Relaxed structures: Im-3m K(110) on F-43m GaP(110)

2 cells of K(110) on 2 of GaP(110), with [001] along [001]; the film is strained by +2.5% and +2.5% in the plane and −1.7% along its normal. The learned potential PET-MAD placed the film on the substrate, for up to three pairs of terminations. DFT then relaxed up to 6 Å on each side of the interface, with the rest of the substrate held and the rest of the film rigid, and the same atoms of each slab alone.

The strained slab of Im-3m K(110) alone (K8), relaxed in r2SCAN+rVV10:
8
Lattice="0 5.4344 0 -7.6854 0 0 0 0 24" pbc="T T F"
K -7.658 1.62 6.517
K -3.813 4.337 6.529
K -4.211 1.619 10.162
K -0.378 4.329 10.157
K -0.375 1.617 13.804
K -4.218 4.334 13.804
K -4.217 1.616 17.483
K -0.374 4.333 17.483
